Relaxed point defects in BiOS (Cmce)

Each is one defect in a periodic cell, named by the atoms that it adds and removes. Nearby atoms may have rearranged, and its site needn't be the most stable one. Unless it was free, the lattice is the bulk crystal's, which may come from another functional.

One interstitial Bi atom (Bi25O24S24, charge +2, atomic moments summing to 0.8 μB), relaxed in r2SCAN:
73
Lattice="0 0 11.6001 -6.5088 -8.7416 5.8 6.5088 -8.7416 5.8" pbc="T T T"
S 0.039 -2.227 2.123
S 0.005 -3.538 3.707
S 0.136 -6.562 5.11
S 0.026 -0.827 5.122
Bi -4.31 -5.819 5.762
Bi -2.092 -2.876 5.772
Bi 2.035 -8.684 5.855
Bi -1.976 -8.715 6.08
S 0.012 -5.077 6.522
O -3.247 -10.095 7.308
O 3.262 -10.113 7.319
O -3.23 -7.234 7.343
O 3.27 -7.204 7.296
O -3.205 -4.321 7.275
S 0.017 -2.383 7.877
S 0.047 -7.992 8.003
Bi -2.024 -11.711 8.727
Bi 2.083 -11.588 8.701
Bi -4.484 -8.728 8.688
Bi 4.418 -8.716 8.72
Bi -2.044 -5.754 8.696
Bi 2.076 -5.828 8.713
S 0.059 -9.476 9.416
S 0.04 -3.57 9.546
O -3.232 -10.245 10.041
O -3.192 -13.152 10.123
O 3.265 -10.226 10.132
O -3.277 -7.343 10.107
O 3.246 -7.34 10.145
O 3.338 -4.5 10.115
O 3.274 -13.065 10.153
O -3.181 -4.426 10.198
S 0.019 -12.371 10.944
S 0.051 -6.547 10.898
S 0.033 -0.797 11.127
Bi -2.025 -8.764 11.306
Bi -4.363 -11.614 11.628
Bi 2.004 -8.716 11.582
Bi -4.302 -5.833 11.618
Bi -2.069 -2.871 11.598
Bi -2.083 -14.522 11.653
S 0.024 -16.615 12.316
S 0.031 -5.037 12.285
S 0.027 -10.881 12.361
O -3.296 -10.036 12.748
O -2.969 -7.047 12.97
O -3.212 -13.062 13.08
O 3.182 -10.142 13.085
O 3.211 -7.221 13.062
S -0.048 -13.892 13.764
S 0.181 -7.996 13.79
Bi 2.07 -11.656 14.48
Bi -2.65 -8.769 14.492
Bi -5.598 -8.731 14.516
Bi 4.182 -8.724 14.516
Bi -1.936 -5.532 14.454
Bi -1.872 -11.964 14.642
Bi 2.045 -5.771 14.554
S 0.025 -15.236 15.314
S 0.244 -9.423 15.272
O 3.246 -10.253 15.934
O 3.196 -7.314 15.948
O -3.059 -7.177 16.094
O -2.96 -10.383 16.172
S 0.051 -12.409 16.733
Bi -2.082 -14.609 17.436
Bi -4.318 -11.604 17.457
S 0.035 -16.646 17.907
S 0.021 -10.892 18.11
O -3.185 -13.019 18.849
O 3.311 -12.967 18.9
S 0.04 -13.89 19.483
S 0.029 -15.068 21.159

One interstitial Bi atom (Bi25O24S24, charge -2, atomic moments summing to 0.8 μB), loosely relaxed in r2SCAN:
73
Lattice="0 0 11.6001 -6.5088 -8.7416 5.8 6.5088 -8.7416 5.8" pbc="T T T"
S -0.075 -2.229 2.186
S -0.244 -3.626 3.672
O 2.877 -4.119 3.987
O -3.234 -4.561 4.429
S -0.101 -6.54 5.177
S -0.108 -0.774 5.174
Bi 4.532 -6.877 5.593
Bi -2.158 -2.94 5.77
Bi 2.012 -2.832 5.793
Bi -4.383 -5.895 5.9
S -0.085 -5.031 6.561
O -3.376 -10.211 7.198
O 3.257 -10.074 7.212
O 3.121 -7.222 7.31
O -3.153 -7.241 7.375
O -3.126 -4.388 7.452
O 2.834 -4.085 7.528
S 0.005 -8.141 7.853
S -0.132 -2.207 8.035
Bi -2.257 -11.595 8.536
Bi 2.104 -11.545 8.626
Bi 4.472 -8.701 8.699
Bi 2.039 -5.774 8.661
Bi -1.993 -5.809 8.756
Bi -4.444 -8.603 8.856
S 0.096 -9.469 9.425
S -0.048 -3.632 9.508
O 3.405 -10.154 9.981
O 3.398 -7.299 10.133
O 3.299 -4.478 10.141
O -3.23 -10.148 10.216
O -3.251 -4.44 10.221
O -3.149 -7.301 10.267
S 0.133 -0.783 10.941
S 0.058 -6.684 10.956
Bi -1.436 -12.761 11.304
S 1.29 -11.887 11.332
Bi 2.135 -8.645 11.56
Bi -2.059 -2.902 11.641
Bi 2.03 -2.915 11.555
Bi -2.083 -8.745 11.671
S -0.112 -5.115 12.269
S 0.389 -16.867 12.405
S 0.231 -10.559 12.47
O -3.319 -10.096 13.025
O 3.246 -7.155 12.959
O 3.236 -10.069 13.08
O -3.263 -7.305 13.126
O -3.121 -4.203 13.17
S -0.481 -13.762 13.447
S -0.041 -7.969 13.886
Bi 1.966 -5.786 14.391
Bi 2.089 -11.758 14.531
Bi -2.158 -11.749 14.516
Bi 4.354 -8.823 14.459
Bi -4.453 -8.739 14.483
Bi -2.078 -5.794 14.525
S 0.438 -15.315 15.403
S -0.084 -9.371 15.379
O 2.894 -7.344 15.676
O 3.193 -10.352 15.889
O -3.288 -10.326 15.972
O -3.318 -7.405 16.056
S 0.086 -12.488 16.602
Bi -2.007 -14.582 17.36
Bi 2.041 -14.605 17.352
Bi -2.129 -8.753 17.405
Bi 1.871 -8.828 17.381
S 0.062 -10.998 18.031
S -0.081 -16.856 18.27
O -3.175 -13.091 18.711
S 0.03 -13.709 19.689
S 0.237 -15.24 21.031

One interstitial O atom (Bi24O25S24, charge -2), loosely relaxed in r2SCAN:
73
Lattice="0 0 11.6001 -6.5088 -8.7416 5.8 6.5088 -8.7416 5.8" pbc="T T T"
S 0.126 -2.261 2.117
S 0.016 -3.627 3.648
O -3.265 -4.437 4.367
S -0.373 -6.513 5.052
S 0.17 -0.811 5.159
Bi -2.158 -2.978 5.795
Bi 2.098 -2.817 5.806
Bi 2.066 -8.302 5.885
O 2.152 -6.088 6.106
S -0.388 -5.04 6.468
O -3.267 -10.144 7.229
O -3.283 -7.199 7.249
O 3.351 -10.251 7.303
O 3.477 -7.482 7.569
S -0.077 -7.925 7.907
S -0.007 -2.274 7.927
Bi 2.135 -5.821 8.357
Bi -2.052 -11.644 8.641
Bi 2.035 -11.609 8.599
Bi -4.442 -8.766 8.652
Bi -2.124 -5.807 8.686
Bi 4.503 -8.891 8.823
S 0.009 -9.383 9.357
S 0.049 -3.698 9.408
O -3.105 -13.164 10.009
O -3.232 -10.297 10.135
O 3.143 -10.239 10.14
O -3.259 -7.372 10.134
O 3.433 -7.47 10.311
S -0.006 -12.351 10.901
S 0.014 -6.58 10.891
S 0.053 -0.78 10.874
Bi -2.207 -14.498 11.52
Bi 2.058 -2.979 11.55
Bi 1.946 -14.567 11.581
Bi -2.07 -8.692 11.6
Bi 2.069 -8.701 11.61
Bi -2.092 -2.885 11.615
S 0.073 -16.783 12.299
S -0.027 -10.87 12.325
S 0.07 -5.107 12.324
O -3.306 -10.115 12.97
O -3.274 -7.262 13.049
O 3.208 -7.158 13.041
O 3.177 -12.963 13.079
O -3.138 -12.933 13.131
O 3.203 -10.06 13.084
O 3.205 -4.304 13.079
S 0.032 -13.874 13.778
S -0.07 -8.013 13.808
Bi 2.092 -5.795 14.433
Bi 2.051 -11.62 14.545
Bi 4.466 -8.843 14.512
Bi -4.476 -8.748 14.468
Bi -2.111 -5.822 14.524
Bi -2.004 -11.651 14.577
S 0.039 -15.294 15.262
S 0.057 -9.362 15.362
O 3.413 -10.356 15.849
O -3.161 -13.177 15.928
O 3.193 -13.163 15.94
O -3.277 -10.246 15.881
O -3.337 -7.363 15.897
O 3.346 -7.436 15.851
S 0.049 -12.378 16.701
Bi -2.069 -14.633 17.332
Bi 2.043 -14.564 17.396
Bi -2.117 -8.691 17.353
S 0.023 -16.749 18.096
S 0.044 -10.902 18.128
O 3.194 -13.057 18.795
S 0.019 -13.872 19.559
S 0.046 -15.263 21.069

One interstitial S atom (Bi24O24S25, charge +2), loosely relaxed in r2SCAN:
73
Lattice="0 0 11.6001 -6.5088 -8.7416 5.8 6.5088 -8.7416 5.8" pbc="T T T"
S -0.004 -2.169 2.182
S -0.001 -3.604 3.649
O -3.096 -4.35 4.271
O 3.078 -4.338 4.257
S 0.001 -6.591 5.106
S 0.003 -0.631 5.071
Bi 3.857 -5.852 5.748
Bi -3.873 -5.87 5.753
Bi -1.968 -2.816 5.769
Bi 1.951 -2.805 5.776
S -0.011 -5.123 6.542
O -3.238 -10.201 7.251
O 3.244 -10.201 7.262
O -3.079 -7.318 7.297
O 3.088 -7.317 7.289
O -3.131 -4.299 7.271
O 3.124 -4.292 7.296
S -0.009 -8.135 8.011
S -0.013 -2.152 7.973
Bi -2.165 -11.682 8.681
Bi 2.161 -11.69 8.674
Bi -4.37 -8.737 8.671
Bi 4.368 -8.731 8.679
Bi -1.978 -5.839 8.786
Bi 1.979 -5.833 8.782
S 0.012 -3.59 9.438
S -0.003 -9.522 9.531
O -3.286 -10.218 10.15
O 3.273 -10.223 10.134
O -3.242 -7.315 10.144
O 3.236 -7.316 10.166
O -3.203 -4.417 10.168
O 3.201 -4.425 10.157
S 0.004 -0.678 10.838
S 0.003 -12.276 10.929
S 0.003 -6.585 10.885
Bi -2.1 -8.742 11.576
Bi 2.096 -8.742 11.584
Bi -2.05 -2.897 11.59
Bi 2.044 -2.897 11.596
S -0.008 -14.384 11.823
S -0.005 -5.082 12.278
S -0.005 -16.873 12.42
S -0.008 -10.932 12.434
O -3.296 -10.114 13.045
O -3.234 -7.199 13.015
O 3.225 -7.203 12.997
O 3.286 -10.112 13.07
S -0.012 -8.054 13.738
S -0.022 -13.696 13.976
Bi -1.968 -5.85 14.382
Bi 1.964 -5.845 14.371
Bi -2.196 -11.643 14.495
Bi 2.184 -11.648 14.489
Bi -4.398 -8.709 14.5
Bi 4.391 -8.713 14.51
S 0.001 -15.341 15.153
S 0.009 -9.482 15.212
O -3.054 -7.424 15.822
O 3.046 -7.415 15.839
O 3.282 -10.267 15.945
O -3.284 -10.266 15.965
S 0.014 -12.414 16.671
Bi 2.101 -14.554 17.399
Bi -2.105 -14.55 17.397
Bi -1.95 -8.867 17.391
Bi 1.955 -8.868 17.395
S -0.009 -16.68 18.147
S -0.003 -10.963 18.126
O -3.273 -13.077 18.828
O 3.275 -13.071 18.807
S 0.001 -13.794 19.626
S 0.022 -15.263 21.043

One interstitial S atom (Bi24O24S25, charge -2), loosely relaxed in r2SCAN:
73
Lattice="0 0 11.6001 -6.5088 -8.7416 5.8 6.5088 -8.7416 5.8" pbc="T T T"
S -0.041 -2.256 2.127
S -0.067 -3.602 3.681
O 3.026 -4.647 4.155
O -3.215 -4.534 4.322
S -0.052 -6.61 5.168
S -0.023 -0.686 5.168
Bi 2.022 -8.763 5.816
Bi -2.122 -2.959 5.768
Bi 2.153 -2.95 5.771
S -0.057 -5.067 6.518
O -3.395 -10.123 7.153
O 3.307 -10.139 7.203
O -3.203 -7.252 7.34
O 3.109 -7.311 7.31
O -3.068 -4.379 7.426
O 3.049 -4.429 7.453
S -0.04 -8.19 7.895
S -0.002 -2.268 7.943
Bi 4.474 -8.692 8.632
Bi -2.19 -11.694 8.725
Bi 2.104 -11.602 8.658
Bi -4.513 -8.727 8.662
Bi -2.013 -5.861 8.733
Bi 2.04 -5.893 8.745
S -0.064 -9.577 9.424
S -0.037 -3.629 9.491
O -3.479 -10.179 9.978
O 3.386 -10.12 9.993
O 3.407 -7.206 10.099
O 3.272 -4.419 10.136
O -3.318 -7.389 10.194
O -3.214 -4.528 10.217
S 0.012 -0.778 10.903
S -0.042 -6.791 10.984
S -1.657 -11.926 11.389
S 1.36 -11.9 11.382
Bi -2.187 -14.53 11.515
Bi 2.104 -14.612 11.649
Bi -2.127 -8.796 11.574
Bi 2.275 -8.727 11.589
Bi -2.044 -2.956 11.612
Bi 2.033 -2.922 11.602
S -0.015 -16.69 12.213
S -0.103 -5.177 12.259
S 0.465 -10.493 12.584
O 3.166 -4.379 12.994
O -3.348 -10.114 13.092
O 3.426 -10.08 13.095
O -3.248 -7.269 13.05
O 3.318 -7.238 13.055
S -0.017 -13.834 13.656
S -0.164 -8.104 13.873
Bi 1.953 -5.978 14.411
Bi -2.154 -11.729 14.459
Bi 2.175 -11.693 14.516
Bi -4.463 -8.798 14.508
Bi 4.479 -8.762 14.542
Bi -2.074 -5.882 14.5
S 0.037 -15.202 15.2
S -0.085 -9.443 15.426
O -3.313 -10.317 15.879
O 3.32 -10.318 15.891
O -3.279 -7.4 15.933
O 3.116 -7.445 15.861
S 0.026 -12.473 16.648
Bi 2.089 -14.603 17.403
Bi -2.04 -14.498 17.388
Bi -2.085 -8.773 17.406
S -0.021 -10.998 18.076
S -0.027 -16.661 18.175
O 3.247 -13.085 18.858
S -0.034 -13.655 19.779
S -0.041 -15.038 21.3

Bi in place of one O atom (Bi25O23S24, charge +1), loosely relaxed in r2SCAN:
72
Lattice="0 0 11.6001 -6.5088 -8.7416 5.8 6.5088 -8.7416 5.8" pbc="T T T"
S -0.119 -2.307 2.161
S -0.008 -3.66 3.698
O -3.319 -4.477 4.314
O 3.251 -4.49 4.362
S 0.054 -6.638 5.1
S -0.186 -0.691 5.16
Bi 2.068 -3.031 5.78
S 0.123 -5.117 6.469
O 3.238 -10.138 7.247
O 3.279 -7.253 7.237
O -3.205 -10.304 7.251
Bi -2.573 -7.232 7.737
S 0.033 -2.133 7.797
S -0.105 -8.121 7.996
Bi -2.074 -11.666 8.625
Bi 2.014 -11.666 8.654
Bi 4.446 -8.697 8.667
Bi 2.103 -5.822 8.672
Bi -1.684 -4.733 8.818
Bi -4.632 -9.004 8.984
S 0.715 -3.35 9.289
S -0.044 -9.526 9.477
O -3.239 -10.381 10.142
O 3.377 -4.553 10.053
O 3.153 -10.291 10.175
O 3.253 -7.375 10.195
O -3.844 -7.772 10.648
S -0.351 -6.362 10.62
S 0.094 -12.407 10.915
S 0.115 -0.8 10.935
Bi 1.945 -14.357 11.54
Bi 4.332 -11.622 11.533
Bi -2.055 -14.631 11.564
Bi -2.191 -8.76 11.649
Bi 2.079 -8.756 11.596
Bi 2.062 -2.829 11.729
Bi -2.121 -2.911 11.759
S -0.089 -5.057 12.191
S -0.003 -16.789 12.343
S 0.066 -10.967 12.363
O 2.963 -12.836 12.872
O -3.247 -13.109 13.031
O -3.264 -10.115 13.041
O 3.271 -10.074 13.028
O 3.245 -7.267 13.088
O -3.252 -7.138 13.093
O 3.264 -4.4 13.1
S -0.024 -7.883 13.651
S -0.042 -13.864 13.802
Bi -2.106 -11.775 14.5
Bi 1.939 -11.597 14.498
Bi -4.456 -8.771 14.472
Bi 4.413 -8.767 14.486
Bi -2.064 -5.856 14.498
Bi 2.099 -5.84 14.493
S 0.09 -9.395 15.034
S -0.057 -15.336 15.225
O -3.103 -7.516 15.752
O -3.265 -10.334 15.912
O 3.22 -10.152 15.917
O 3.278 -7.322 15.95
O 3.185 -13.125 16.081
S -0.053 -12.364 16.598
Bi -1.902 -8.925 17.007
Bi 2.097 -8.751 17.329
Bi 1.986 -14.667 17.44
Bi -2.074 -14.614 17.39
S -0.09 -16.676 18.146
S 0.052 -10.956 18.083
O 3.286 -12.99 18.926
S 0.031 -13.852 19.586
S 0.09 -15.268 21.075

Bi in place of one O atom (Bi25O23S24, charge +3), loosely relaxed in r2SCAN:
72
Lattice="0 0 11.6001 -6.5088 -8.7416 5.8 6.5088 -8.7416 5.8" pbc="T T T"
S 0.083 -2.232 2.175
S 0.007 -3.629 3.678
O 3.238 -4.47 4.301
O -3.28 -4.411 4.299
S 0.01 -6.599 5.128
S -0.027 -0.74 5.098
Bi 2.076 -3.016 5.843
Bi -2.127 -2.943 5.804
S 0.025 -5.059 6.476
O 3.271 -7.273 7.224
O -3.236 -10.211 7.273
O 3.153 -10.155 7.279
S -0.005 -2.204 7.861
S -0.097 -8.055 7.986
Bi -4.404 -6.001 8.492
Bi -2.022 -11.73 8.733
Bi 2.07 -11.618 8.685
Bi 4.388 -8.778 8.703
Bi 2.206 -5.861 8.671
Bi -4.541 -9.143 8.825
Bi -1.453 -5.557 8.896
S 0.137 -3.515 9.42
S -0.039 -9.445 9.5
O 3.223 -7.408 10.118
O 3.282 -4.469 10.124
O -3.248 -10.364 10.164
O 3.194 -10.288 10.156
O -3.401 -7.422 10.26
O -2.904 -4.362 10.334
S 0.067 -0.756 10.786
S -0.032 -12.43 10.923
S -0.01 -6.508 10.924
Bi 1.897 -14.625 11.143
Bi -2.087 -14.655 11.526
Bi -2.111 -8.758 11.573
Bi 2.059 -8.772 11.586
Bi 2.142 -2.93 11.644
Bi -4.29 -5.765 11.7
Bi -2.023 -2.827 11.662
S -0.002 -16.744 12.184
S -0.004 -5.008 12.314
S 0.051 -10.982 12.382
O -3.261 -10.145 13.028
O 3.236 -7.242 13.049
O -3.25 -13.097 13.056
O 3.242 -12.9 13.113
O 3.243 -10.095 13.067
O -3.216 -7.161 13.095
S -0.4 -13.948 13.716
S -0.06 -7.999 13.721
Bi -4.435 -8.756 14.413
Bi -2.052 -11.658 14.509
Bi 2.14 -11.525 14.502
Bi 4.421 -8.722 14.482
Bi -1.995 -5.799 14.493
Bi 2.063 -5.849 14.494
S -0.371 -15.365 15.21
S -0.045 -9.385 15.229
O 3.304 -10.187 15.944
O 3.212 -7.369 15.906
O -3.276 -7.339 15.877
O -3.189 -10.277 15.986
S -0.083 -12.383 16.639
Bi -2.001 -8.89 17.301
Bi -2.076 -14.557 17.448
Bi 2.038 -8.734 17.385
S -0.133 -10.865 18.023
S 0.094 -16.712 18.08
O -3.237 -13.079 18.879
O 3.33 -13.002 18.926
S 0.01 -13.815 19.461
S -0.018 -15.251 20.917

Bi in place of one O atom (Bi25O23S24, charge +5), loosely relaxed in r2SCAN:
72
Lattice="0 0 11.6001 -6.5088 -8.7416 5.8 6.5088 -8.7416 5.8" pbc="T T T"
S -0.006 -2.342 2.15
S -0.026 -3.679 3.711
O 3.271 -4.488 4.34
S 0.012 -6.655 5.151
S -0.049 -0.823 5.163
Bi -2.17 -2.921 5.809
Bi 2.115 -3.017 5.886
S 0.004 -5.055 6.421
O 3.332 -10.135 7.236
O -3.293 -10.228 7.319
O 3.364 -7.252 7.254
S 0.023 -8.125 7.939
S -0.038 -2.284 7.87
Bi -4.082 -6.005 8.481
Bi 2.09 -11.572 8.635
Bi -2.069 -11.681 8.702
Bi 4.488 -8.745 8.704
Bi 2.331 -5.851 8.703
Bi -1.084 -5.814 8.747
Bi -4.642 -9.193 8.93
S 0.019 -3.505 9.502
S -0.029 -9.38 9.558
O 3.179 -13.127 9.966
O 3.228 -10.25 10.116
O 3.319 -7.357 10.126
O -3.296 -10.394 10.19
O -3.504 -7.52 10.175
S 0.023 -12.404 10.859
S 0.017 -6.62 11.017
S -0.025 -0.781 10.953
Bi 1.895 -14.467 11.112
Bi -2.029 -14.597 11.544
Bi -2.17 -8.723 11.601
Bi 2.104 -8.741 11.561
Bi -2.046 -2.775 11.638
Bi 2.113 -2.921 11.675
S 0.12 -16.726 12.307
S 0.01 -10.915 12.27
S -0.02 -5.013 12.266
O 2.996 -12.889 12.942
O 3.279 -10.085 13.042
O -3.146 -13.114 13.065
O -3.273 -10.156 13.061
O -3.287 -7.222 13.079
O 3.257 -7.237 13.089
S -0.097 -8.029 13.716
S -0.115 -13.831 13.791
Bi 2.004 -11.456 14.447
Bi -2.022 -5.847 14.436
Bi -2.019 -11.646 14.545
Bi -4.428 -8.776 14.455
Bi 4.435 -8.728 14.452
Bi 2.09 -5.838 14.521
S -0.11 -15.24 15.329
S -0.112 -9.337 15.293
O 2.856 -13.277 15.732
O -3.246 -7.318 15.835
O -3.178 -13.184 15.925
O 3.254 -10.201 15.918
O 3.278 -7.34 15.946
O -3.209 -10.26 15.995
S -0.1 -12.343 16.749
Bi -2.047 -8.864 17.273
Bi 2.129 -8.697 17.362
Bi -2.058 -14.542 17.468
Bi 1.994 -14.516 17.598
S 0.025 -16.767 18.112
S -0.151 -10.783 18.073
O 3.24 -13.02 18.788
O -3.249 -13.077 18.897
S -0.012 -13.825 19.507
S 0.035 -15.261 20.97

Bi in place of one O atom (Bi25O23S24, charge -1), loosely relaxed in r2SCAN:
72
Lattice="0 0 11.6001 -6.5088 -8.7416 5.8 6.5088 -8.7416 5.8" pbc="T T T"
S -0.081 -2.247 2.083
S 0.052 -3.553 3.668
O 3.179 -4.463 4.381
O -3.072 -4.299 4.409
S -0.011 -6.589 5.123
S -0.052 -0.743 5.199
Bi -2.049 -8.691 5.804
Bi -2.012 -2.857 5.797
Bi 2.105 -2.973 5.862
S 0.045 -5.024 6.45
O -3.164 -10.272 7.34
O 3.212 -10.123 7.305
O 3.173 -7.196 7.339
Bi -3.868 -6.778 7.345
O -2.774 -3.864 7.623
S -0.041 -8.037 7.936
S 0.132 -2.157 7.951
Bi -2.017 -11.715 8.691
Bi 2.13 -11.578 8.677
Bi 4.399 -8.674 8.689
Bi 2.086 -5.804 8.765
Bi -1.702 -5.453 8.771
Bi -4.578 -9.133 8.981
S -0.012 -9.476 9.401
S 0.134 -3.416 9.552
O -3.12 -10.395 10.234
O 3.229 -10.194 10.164
O 3.199 -7.286 10.166
O -3.117 -4.551 10.308
O -3.53 -7.656 10.354
Bi 1.863 -14.541 10.558
S -0.022 -12.458 10.909
S -0.001 -6.589 10.923
S -0.065 -0.721 10.916
Bi -4.389 -5.938 11.55
Bi -2.115 -14.605 11.639
Bi -2.058 -8.76 11.61
Bi 2.011 -8.734 11.589
Bi -2.102 -2.919 11.633
Bi 2.106 -2.849 11.71
S -0.307 -16.698 12.272
S 0.032 -5.04 12.26
S 0.019 -11.032 12.372
O -3.073 -7.089 12.922
O -3.254 -10.029 13.049
O 3.078 -10.061 13.079
O 3.226 -7.271 13.056
O 3.236 -4.356 13.13
O -3.302 -12.993 13.161
S 0.033 -8.004 13.738
S -0.255 -13.866 13.896
Bi -1.898 -5.817 14.349
Bi 2.097 -11.611 14.48
Bi -4.397 -8.859 14.509
Bi 4.34 -8.767 14.481
Bi 2.094 -5.829 14.518
Bi -2.012 -11.738 14.609
S 0.088 -9.448 15.186
S -0.168 -15.315 15.339
O -3.034 -7.409 15.637
O -3.217 -13.153 15.987
O 3.161 -10.327 15.979
O -3.353 -10.216 15.977
O 3.169 -7.415 15.958
S -0.023 -12.342 16.653
Bi -2.053 -14.586 17.42
Bi 1.97 -8.758 17.395
S -0.038 -16.717 18.171
S 0.059 -10.964 18.168
O 3.292 -12.996 18.92
S -0.04 -13.834 19.476
S -0.61 -15.23 20.846

Bi in place of one O atom (Bi25O23S24, charge -3), loosely relaxed in r2SCAN:
72
Lattice="0 0 11.6001 -6.5088 -8.7416 5.8 6.5088 -8.7416 5.8" pbc="T T T"
S -0.112 -2.226 2.113
S 0.139 -3.505 3.701
O -2.988 -4.25 4.296
O 3.128 -4.396 4.475
S 0.05 -6.566 5.135
S 0 -0.709 5.294
Bi -1.951 -2.906 5.729
Bi 2.139 -2.886 5.885
S 0.054 -5.015 6.474
Bi -3.879 -6.738 7.096
O 3.209 -10.16 7.346
O -3.193 -10.274 7.366
O 3.168 -7.203 7.373
O 3.2 -4.3 7.408
O -2.701 -3.817 7.651
S -0.017 -8.054 7.963
S 0.102 -2.183 7.995
Bi -2.032 -11.657 8.748
Bi 4.369 -8.709 8.707
Bi 2.144 -11.724 8.806
Bi 2.059 -5.826 8.815
Bi -1.774 -5.485 8.757
Bi -4.587 -8.988 8.906
S -0.057 -9.491 9.428
S 0.062 -3.489 9.551
Bi 1.591 -15.037 10.248
O -3.156 -10.329 10.191
O 3.24 -10.191 10.195
O 3.21 -7.282 10.158
O 3.249 -4.393 10.221
O -3.459 -7.601 10.286
O -3.124 -4.563 10.291
S 0.014 -6.573 10.938
S -0.186 -0.782 10.894
S -0.141 -12.466 10.964
Bi -2.038 -8.749 11.607
Bi 2.016 -8.738 11.635
Bi -4.362 -5.932 11.561
Bi -2.129 -2.924 11.676
Bi 2.127 -2.879 11.736
Bi -2.143 -14.497 11.786
S -0.363 -16.737 12.221
S 0.064 -5.038 12.293
S 0.101 -10.998 12.37
O -3.039 -7.061 12.9
O -3.051 -10.252 12.963
O 3.226 -7.253 12.987
O 3.061 -10.007 13.163
S 0.103 -7.979 13.747
S -0.234 -13.909 13.88
Bi -1.898 -5.795 14.415
Bi 2.118 -11.609 14.465
Bi 4.365 -8.741 14.513
Bi -2.034 -11.658 14.576
Bi -4.464 -8.821 14.584
Bi 2.157 -5.843 14.566
S 0.113 -9.434 15.179
S -0.138 -15.373 15.309
O -2.779 -7.493 15.533
O 3.143 -7.456 15.933
O 3.173 -10.345 16
O -3.32 -10.247 16.037
S 0.009 -12.323 16.619
Bi -1.993 -8.701 17.35
Bi -2.071 -14.558 17.424
Bi 1.99 -8.815 17.428
S 0.097 -10.937 18.126
S 0.029 -16.676 18.277
O -3.246 -13.09 18.909
O 3.198 -13.018 18.889
S -0.022 -13.789 19.387
S -1.06 -14.887 20.747

Bi in place of one O atom (Bi25O23S24, charge +2, atomic moments summing to 0.8 μB), loosely relaxed in r2SCAN:
72
Lattice="0 0 11.6001 -6.5088 -8.7416 5.8 6.5088 -8.7416 5.8" pbc="T T T"
S 0.05 -2.28 2.137
S -0.005 -3.629 3.69
O -3.264 -4.406 4.22
O 3.251 -4.485 4.331
S -0.03 -6.631 5.136
S -0.048 -0.779 5.118
Bi -2.162 -2.933 5.768
Bi 2.084 -3.004 5.859
S -0.027 -5.033 6.418
O -3.236 -10.239 7.301
O 3.192 -10.112 7.29
O 3.302 -7.221 7.283
S -0.001 -2.192 7.866
S -0.037 -8.066 7.968
Bi -3.975 -6.205 8.262
Bi 2.08 -11.589 8.617
Bi -2.044 -11.736 8.714
Bi 4.421 -8.737 8.713
Bi 2.254 -5.839 8.709
Bi -1.181 -5.681 8.834
Bi -4.595 -9.199 8.86
S -0.038 -9.398 9.529
S 0.114 -3.38 9.522
O 3.201 -10.274 10.135
O 3.221 -7.382 10.127
O -3.264 -10.407 10.16
O -3.087 -4.303 10.233
O -3.5 -7.551 10.279
S -0.024 -12.421 10.887
S 0.07 -0.732 10.901
Bi 1.906 -14.556 11.114
S 0.004 -6.635 11.072
Bi -2.028 -14.614 11.595
Bi -2.142 -8.756 11.618
Bi 2.051 -8.776 11.62
Bi -2.078 -2.877 11.572
Bi 2.132 -2.919 11.654
S 0.007 -16.668 12.254
S 0.029 -10.948 12.321
S -0.013 -4.991 12.282
O 3.04 -12.892 12.912
O -3.289 -10.145 13.036
O -3.241 -7.165 13.037
O -3.238 -13.078 13.086
O 3.234 -10.129 13.102
O 3.243 -7.27 13.093
S -0.05 -8.072 13.734
S -0.27 -13.853 13.789
Bi -2.033 -5.792 14.405
Bi 2.101 -11.61 14.487
Bi -4.454 -8.791 14.46
Bi 4.405 -8.733 14.49
Bi 2.097 -5.843 14.517
Bi -2.013 -11.662 14.551
S -0.272 -15.259 15.283
S -0.049 -9.382 15.312
O -3.276 -7.329 15.812
O -3.185 -13.182 15.92
O 3.247 -10.175 15.93
O 3.245 -7.349 15.941
O -3.234 -10.221 15.987
S -0.113 -12.36 16.717
Bi -2.032 -14.581 17.438
Bi 2.141 -14.563 17.384
Bi -2.111 -8.764 17.365
Bi 2.053 -8.731 17.357
S 0.038 -16.716 18.057
S -0.094 -10.827 18.085
O -3.258 -13.101 18.919
O 3.278 -13.021 18.861
S 0.011 -13.858 19.439
S -0.044 -15.271 20.921
